Relaxed crystal structures

FrLiS (P213), relaxed in r2SCAN:
{"group": "P2_13", "cell": {"a": 6.966}, "sites": [["Fr", "4a", 0.3756, 0.3756, 0.3756], ["Li", "4a", 0.6412, 0.6412, 0.6412], ["S", "4a", 0.0919, 0.0919, 0.0919]]}

CsAgS (P213), relaxed in r2SCAN:
{"group": "P2_13", "cell": {"a": 7.059}, "sites": [["Cs", "4a", 0.3615, 0.3615, 0.3615], ["Ag", "4a", 0.6435, 0.6435, 0.6435], ["S", "4a", 0.0802, 0.0802, 0.0802]]}

CsNaS (P213), relaxed in r2SCAN:
{"group": "P2_13", "cell": {"a": 7.406}, "sites": [["Cs", "4a", 0.3459, 0.3459, 0.3459], ["Na", "4a", 0.6459, 0.6459, 0.6459], ["S", "4a", 0.0692, 0.0692, 0.0692]]}

LiTlS (P213), relaxed in r2SCAN:
{"group": "P2_13", "cell": {"a": 6.572}, "sites": [["Tl", "4a", 0.3368, 0.3368, 0.3368], ["Li", "4a", 0.6404, 0.6404, 0.6404], ["S", "4a", 0.0839, 0.0839, 0.0839]]}
